Relaxed structures: Pt2Ge on InGaAs2(110)

The contact is strained to fit the semiconductor's face, in one or more orientations, and the learned potential PET-MAD chose the terminations. DFT then relaxed each cell, with the semiconductor's middle held.

A periodic cell with two interfaces (As48Ga24Ge28In24Pt55), relaxed in r2SCAN:
179
Lattice="4.1541 5.9201 0 -12.4624 5.9201 0 -3.9652 5.2748 38.6014" pbc="T T T"
As -2.077 1.363 1.038
Ga -8.308 5.92 1.038
Ga -4.154 5.92 1.038
Ga 0 5.92 1.038
As -10.385 7.283 1.038
As -6.231 7.283 1.038
As -2.077 7.283 1.038
Ga -8.308 11.84 1.038
In -2.077 2.96 3.116
As -8.308 4.557 3.116
As -4.154 4.557 3.116
As 0 4.557 3.116
In -10.385 8.88 3.116
In -6.231 8.88 3.116
In -2.077 8.88 3.116
As -8.308 10.477 3.116
Ga -8.308 5.92 5.193
Ga -4.154 5.92 5.193
Ga 0 5.92 5.193
As -10.385 7.283 5.193
As -6.231 7.283 5.193
As -2.077 7.283 5.193
As 2.077 7.283 5.193
Ga -8.308 11.84 5.193
As -4.207 4.49 7.197
As 0.011 4.476 7.173
In -2.1 2.941 7.311
In -10.356 8.863 7.291
In -6.23 8.905 7.285
In -2.139 8.852 7.285
As -8.307 10.49 7.27
As -4.16 10.507 7.304
Ga -4.314 5.847 9.224
Ga 0.076 5.859 9.169
As -2.131 7.041 9.17
Ga -8.321 11.957 9.257
Ga -8.258 5.98 9.369
As -10.357 7.325 9.438
As 2.036 7.327 9.432
As -6.232 7.395 9.426
As -4.721 4.476 11.264
As 0.032 4.58 11.289
In -1.858 8.016 11.531
As -8.165 11.29 11.733
As -8.182 5.074 11.806
Pt -2.4 4.56 11.886
In -10.759 8.279 11.902
In 1.605 7.805 12.122
In -6.02 7.944 12.059
Pt -10.35 10.811 12.765
Pt -0.364 6.218 13.145
Pt -6.206 10.503 13.087
Pt -6.044 5.5 13.188
Pt -8.525 7.059 13.196
Pt -3.8 8.94 13.171
Pt -8.57 13.017 13.447
Ge -8.374 9.502 13.832
Ge -3.773 4.663 14.006
Pt -1.408 3.769 14.283
Ge -2.095 7.49 14.275
Ge -10.576 6.886 14.561
Pt 0.19 8.359 14.994
Pt -4.142 6.671 15.328
Ge -11.956 10.864 15.305
Ge -6.891 6.327 15.401
Ge -4.834 9.436 15.391
Pt -2.365 9.657 15.545
Pt -9.5 10.98 15.485
Ge -9.764 13.589 15.605
Pt -8.791 8.028 15.89
Pt -6.748 10.836 15.985
Pt -6.174 8.1 16.95
Pt -1.091 3.879 17.069
Pt 0.987 6.632 17.091
Ge -3.041 5.423 17.205
Pt -4.169 11.216 17.231
Ge -0.955 8.423 17.282
Pt -5.502 5.185 17.6
Ge -10.336 7.041 17.556
Pt -10.822 9.628 17.646
Ge -8.35 9.924 17.648
Pt -3.498 8.052 17.706
Pt -8.634 12.717 17.669
Pt -1.227 6.312 18.691
Pt -3.291 3.216 18.758
Pt -8.258 7.69 18.896
Pt -6.42 10.875 18.988
Ge -5.9 6.968 19.226
Ge -13.409 8.551 19.258
Ge -11.465 11.377 19.299
Ge -4.202 9.85 19.398
Pt -3.697 6.013 19.743
Pt -1.819 9.178 19.689
Pt -11.06 7.9 19.899
Pt -9.073 10.865 19.885
Pt -6.414 8.739 20.812
Pt -1.602 4.355 20.877
Pt 0.353 7.302 20.927
Pt -8.817 6.066 21.046
Ge -4.12 4.003 21.162
Ge -2.169 7.205 21.246
Ge -9.046 8.722 21.183
Ge -7.173 11.706 21.324
Pt -5.965 5.654 21.396
Pt -11.352 10.318 21.513
Pt -9.203 13.346 21.549
Pt -3.7 9.368 21.787
Ge -5.275 7.655 22.796
Pt -10.659 7.999 23.049
Pt -8.921 10.693 22.986
Pt -0.783 5.744 23.123
Pt 1.134 8.932 23.105
Pt -5.935 10.417 23.105
Ge -10.836 12.284 23.156
Pt -7.689 8.115 23.297
Ge -12.857 9.184 23.301
Ge -3.598 11.597 23.284
Pt -2.959 7.378 23.709
Pt -5.102 5.5 24.255
Ge -1.06 8.924 24.291
Ge -7.294 11.996 24.465
Ge -2.662 4.998 24.59
Pt -3.246 10.002 25.062
Pt -12.123 13.11 25.345
Pt -9.352 9.064 25.387
Pt -12.143 8.271 25.531
Pt -9.548 11.912 25.521
Ge -6.863 8.575 25.577
Pt -5.772 10.822 26.008
As -3.545 7.868 26.078
Ga -11.499 10.558 26.104
Pt -5.602 6.747 26.738
As -10.212 13.921 26.734
Pt -14.037 10.539 26.757
As -10.002 7.261 26.863
Ga -8.09 10.582 27.024
As -1.437 7.058 27.052
Ga -3.463 11.343 27.161
Ga -3.976 5.091 27.508
In -5.986 8.111 28.981
As -12.326 10.037 29.073
As -3.989 9.916 29.212
In -10.285 8.333 29.267
As -8.073 9.779 29.331
In -1.907 8.325 29.385
In -10.064 14.148 29.382
As 0.255 9.734 29.584
As -6.057 6.709 31.269
Ga -12.299 11.158 31.281
Ga -3.941 11.201 31.318
As -6.034 12.583 31.307
Ga -4.019 5.356 31.44
As -1.906 6.625 31.36
Ga -8.066 11.188 31.35
As -10.176 12.482 31.362
In -10.196 8.235 33.409
In -6.042 8.235 33.409
In -1.888 8.235 33.409
As -12.273 9.832 33.409
As -8.119 9.832 33.409
As -3.965 9.832 33.409
As 0.189 9.832 33.409
In -10.196 14.155 33.409
Ga -3.965 5.275 35.486
As -6.042 6.637 35.486
Ga -12.273 11.195 35.486
Ga -8.119 11.195 35.486
Ga -3.965 11.195 35.486
As -14.351 12.558 35.486
As -10.196 12.558 35.486
As -6.042 12.558 35.486
In -10.196 8.235 37.563
In -6.042 8.235 37.563
In -1.888 8.235 37.563
As -12.273 9.832 37.563
As -8.119 9.832 37.563
As -3.965 9.832 37.563
In -10.196 14.155 37.563
As -12.273 15.752 37.563

A periodic cell with two interfaces (As52Ga24Ge36In27Pt73), relaxed in r2SCAN:
212
Lattice="4.1541 5.9201 0 -12.4624 5.9201 0 0.4595 -0.0222 44.7343" pbc="T T T"
As -2.077 1.363 1.038
Ga -8.308 5.92 1.038
Ga -4.154 5.92 1.038
Ga 0 5.92 1.038
Ga 4.154 5.92 1.038
As -10.385 7.283 1.038
As -6.231 7.283 1.038
As -2.077 7.283 1.038
In -2.077 2.96 3.116
In 2.077 2.96 3.116
As -8.308 4.557 3.116
As -4.154 4.557 3.116
As 0 4.557 3.116
In -6.231 8.88 3.116
In -2.077 8.88 3.116
As -8.308 10.477 3.116
As -2.077 1.363 5.193
Ga -8.308 5.92 5.193
Ga -4.154 5.92 5.193
Ga 0 5.92 5.193
Ga 4.154 5.92 5.193
As -10.385 7.283 5.193
As -6.231 7.283 5.193
As -2.077 7.283 5.193
As -8.324 4.473 7.221
As -4.131 4.585 7.242
As -8.316 10.44 7.195
In -2.081 2.959 7.302
In 2.049 2.973 7.278
As -0.022 4.586 7.307
In -6.269 8.832 7.314
In -2.037 8.886 7.274
Ga -8.317 5.831 9.248
Ga 4.131 5.889 9.214
Ga -4.121 6.018 9.262
Ga -0.047 6.038 9.333
As -10.387 7.197 9.281
As -2.054 1.381 9.414
As -6.281 7.208 9.4
As -2.103 7.453 9.456
As -4.059 4.408 11.137
As -8.246 10.289 11.15
Pt -6.157 3.212 11.199
In -10.11 8.245 11.646
As -8.462 4.864 11.714
As -0.252 5.147 11.739
In -1.703 1.832 12.04
In -6.567 7.764 11.97
Pt 2.227 5.075 12.416
Pt -2.291 4.338 12.878
Pt -6.429 10.306 12.864
Pt -4.138 8.523 13.027
Ge -4.227 6.062 13.131
Pt 0.321 3.15 13.23
Pt -6.493 4.964 13.295
Pt -8.619 6.763 13.342
Pt 0.288 6.852 13.416
Ge -1.536 8.404 13.444
Ge -8.405 11.301 13.97
Ge -10.289 8.049 14.624
Pt -2.318 6.392 14.754
Pt -3.964 3.437 14.939
Ge -0.83 4.385 15.067
Ge -5.58 8.502 15.107
Pt -8.028 9.143 15.122
Pt 1.85 4.679 15.336
Pt -0.084 1.408 15.413
Pt -10.238 5.503 15.425
Ge -2.594 1.343 15.488
Pt -5.093 5.973 15.492
Pt -2.742 9.023 15.562
Ge -7.71 5.485 15.67
Pt -0.084 5.994 16.842
Pt -1.793 3.142 16.973
Pt -6.917 7.332 17.139
Ge -4.002 4.412 17.322
Pt 3.679 5.5 17.331
Ge -1.943 7.57 17.323
Pt -4.912 9.514 17.26
Pt 1.086 2.985 17.359
Ge -8.893 8.86 17.457
Ge -10.45 5.716 17.803
Pt -6.472 4.461 17.912
Pt -4.276 6.909 17.938
Pt -3.933 2.188 18.686
Pt -2.037 5.315 18.727
Ge -1.641 1.333 18.768
Ge 0.282 4.611 18.995
Pt -6.979 9.63 19.097
Pt -8.889 6.979 19.169
Pt 0.704 1.215 19.413
Pt 2.658 4.12 19.507
Ge -6.513 6.354 19.652
Pt -2.415 8.047 19.769
Ge -4.549 9.331 19.793
Pt -4.538 4.784 19.904
Pt -2.219 3.199 20.711
Pt -0.162 6.282 20.862
Pt 2.65 6.412 21.123
Ge -7.778 10.769 21.125
Pt 0.507 3.453 21.221
Ge -2.683 5.83 21.207
Ge -9.936 7.857 21.222
Pt -4.738 7.348 21.349
Ge -4.72 2.835 21.377
Pt -9.493 5.232 21.402
Pt -7.431 8.079 21.396
Pt -6.856 4.415 21.519
Pt 0.806 0.923 22.716
Pt 2.948 3.985 22.694
Ge -1.157 2.345 22.831
Ge 1 5.39 22.859
Pt -4.504 4.934 22.993
Ge -6.562 6.357 22.997
Pt -2.431 7.788 22.955
Ge -4.424 9.228 23.052
Pt -1.569 4.907 23.236
Pt -3.687 1.961 23.458
Pt -6.77 9.784 23.527
Pt -9.013 7.048 23.595
Pt 1.408 2.714 24.835
Pt 3.696 5.674 24.89
Ge -1.373 6.869 24.985
Pt -5.722 3.485 25.107
Ge -3.407 4.28 25.096
Ge -10.323 5.7 25.118
Ge -8.566 9.017 25.072
Pt -1.548 2.734 25.191
Pt 0.559 5.47 25.238
Pt -3.898 6.796 25.186
Pt -6.757 7.25 25.265
Pt -4.881 9.512 25.561
Ge -7.184 5.088 26.313
Ge 2.243 6.63 26.626
Ge 0.175 3.568 26.812
Pt -11.408 6.838 26.952
Pt 2.897 4.033 27.08
Pt -4.563 5.012 27.21
Pt -2.004 7.526 27.224
Ge -4.885 7.614 27.347
Pt -7.095 8.519 27.687
Pt -1.9 2.729 28.031
Ge -2.098 5.251 28.142
Pt 0.441 5.788 28.139
Ge -9.496 7.664 28.133
Pt -3.642 9.61 28.193
Ge -4.395 2.809 28.292
Ge -7.633 10.873 28.391
Pt 1.004 3.005 29.094
Pt -7.958 6.347 29.42
Pt -3.722 6.708 29.386
Pt -5.74 4.617 29.763
Pt 2.722 5.08 29.828
Pt -5.771 10.241 29.868
Pt -1.293 4.41 30.282
In -0.791 1.654 30.498
Pt -3.516 2.461 30.52
In -5.94 7.68 30.566
As 0.554 5.887 30.822
In -2.089 8.136 30.924
In -9.524 8.169 30.921
As -3.561 4.89 31.136
As -7.859 4.661 31.223
As -7.824 10.355 31.29
As -1.469 1.447 33.194
As -5.785 7.246 33.236
As -9.908 7.202 33.326
Ga -11.981 5.843 33.388
Ga -7.818 5.881 33.426
Ga 0.511 6.139 33.364
As -1.724 7.256 33.392
Ga -3.75 5.858 33.481
In -1.532 2.975 35.323
As 0.502 4.612 35.346
In -5.776 8.83 35.334
In -9.93 8.879 35.342
In -5.813 2.937 35.445
As -7.832 10.429 35.443
As -7.872 4.517 35.457
As -3.695 4.452 35.464
As -1.592 1.374 37.426
As -9.934 7.285 37.442
As -5.769 7.259 37.443
Ga -11.998 5.906 37.484
Ga -7.862 5.916 37.489
Ga -3.7 5.885 37.481
Ga 0.489 5.912 37.465
As -1.616 7.234 37.484
In -5.772 2.938 39.542
In -1.618 2.938 39.542
As -7.849 4.535 39.542
As -3.695 4.535 39.542
As 0.459 4.535 39.542
In -9.926 8.858 39.542
In -5.772 8.858 39.542
As -7.849 10.455 39.542
As -1.618 1.34 41.619
Ga -12.003 5.898 41.619
Ga -7.849 5.898 41.619
Ga -3.695 5.898 41.619
Ga 0.459 5.898 41.619
As -9.926 7.261 41.619
As -5.772 7.261 41.619
As -1.618 7.261 41.619
In -5.772 2.938 43.696
In -1.618 2.938 43.696
As -7.849 4.535 43.696
As -3.695 4.535 43.696
As 0.459 4.535 43.696
In -9.926 8.858 43.696
In -5.772 8.858 43.696
As -7.849 10.455 43.696
